Relaxed structures from a DFT study of the aqueous cleavage of the Si-F bond of Si(SiH3)3-F (a cluster model of silicon after a halogen's etch) by water; 3 further explicit waters

They can include metastable forms and fragments. Learned potentials proposed many of the starting structures.

The reactants' complex (1 F, 17 H, 4 O and 4 Si atoms, singlet), relaxed in B3LYP-D4 in a continuum of water:
26
pbc="F F F"
Si -1.927 -0.721 0.412
Si -0.046 -1.095 1.783
Si 1.611 -2.417 0.761
Si 0.754 0.841 2.854
F -0.634 -2.051 3.023
O -1.294 1.531 -3.126
O 0.516 -0.518 -2.789
O 1.004 0.463 -0.242
O -0.306 2.735 -0.868
H -3.11 -1.387 1.026
H -1.729 -1.288 -0.946
H -2.227 0.727 0.283
H 1.823 -3.659 1.556
H 1.202 -2.812 -0.612
H 2.906 -1.692 0.677
H 0.041 2.05 2.367
H 2.21 1.022 2.619
H 0.533 0.734 4.323
H -0.751 2.376 -1.678
H -2.193 1.19 -3.001
H 0.746 -0.26 -1.864
H -0.708 0.736 -3.072
H 0.097 -1.387 -2.704
H 1.946 0.67 -0.145
H -1.022 2.875 -0.229
H 0.559 1.339 -0.408

The products' complex (1 F, 17 H, 4 O and 4 Si atoms, singlet), relaxed in B3LYP-D4 in a continuum of water:
26
pbc="F F F"
Si 0.763 -0.411 -3.329
Si 0.344 0.484 -1.191
Si -1.954 0.28 -0.713
Si 0.955 2.75 -1.126
F -1.298 -2.536 2.359
O -1.22 -0.298 3.226
O 0.564 -2.82 0.386
O 1.126 0.727 2.515
O 1.265 -0.293 -0.024
H -0.045 0.321 -4.341
H 0.395 -1.851 -3.383
H 2.201 -0.282 -3.688
H -2.748 0.935 -1.788
H -2.355 -1.15 -0.635
H -2.293 0.929 0.583
H 2.393 2.93 -1.46
H 0.138 3.507 -2.112
H 0.713 3.317 0.229
H -1.916 0.243 2.817
H -1.272 -1.568 2.721
H -0.095 -2.782 1.114
H 1.275 -3.39 0.716
H -0.353 0.134 2.964
H 1.113 1.693 2.434
H 1.059 -1.26 0.133
H 1.245 0.394 1.591

An intermediate (1 F, 17 H, 4 O and 4 Si atoms, singlet), relaxed in B3LYP-D4 in a continuum of water:
26
pbc="F F F"
Si -2.022 -0.905 0.386
Si 0.138 -0.882 1.315
Si 1.722 -2.481 0.633
Si 0.688 0.748 2.919
F -0.525 -1.994 2.583
O -0.948 1.775 -2.965
O 0.416 -0.279 -2.623
O 0.757 0.29 -0.065
O -0.478 2.554 -0.645
H -3.015 -0.408 1.383
H -2.428 -2.302 0.056
H -2.212 -0.097 -0.85
H 1.942 -3.592 1.602
H 1.307 -3.111 -0.656
H 3.051 -1.853 0.374
H -0.284 1.88 2.867
H 2.03 1.344 2.651
H 0.698 0.256 4.326
H -0.809 2.197 -1.999
H -0.39 0.87 -2.921
H 0.575 -0.155 -1.635
H -0.532 2.363 -3.62
H -0.089 -1.103 -2.712
H 1.694 0.526 0.022
H -1.272 2.645 -0.095
H -0.015 1.715 -0.33
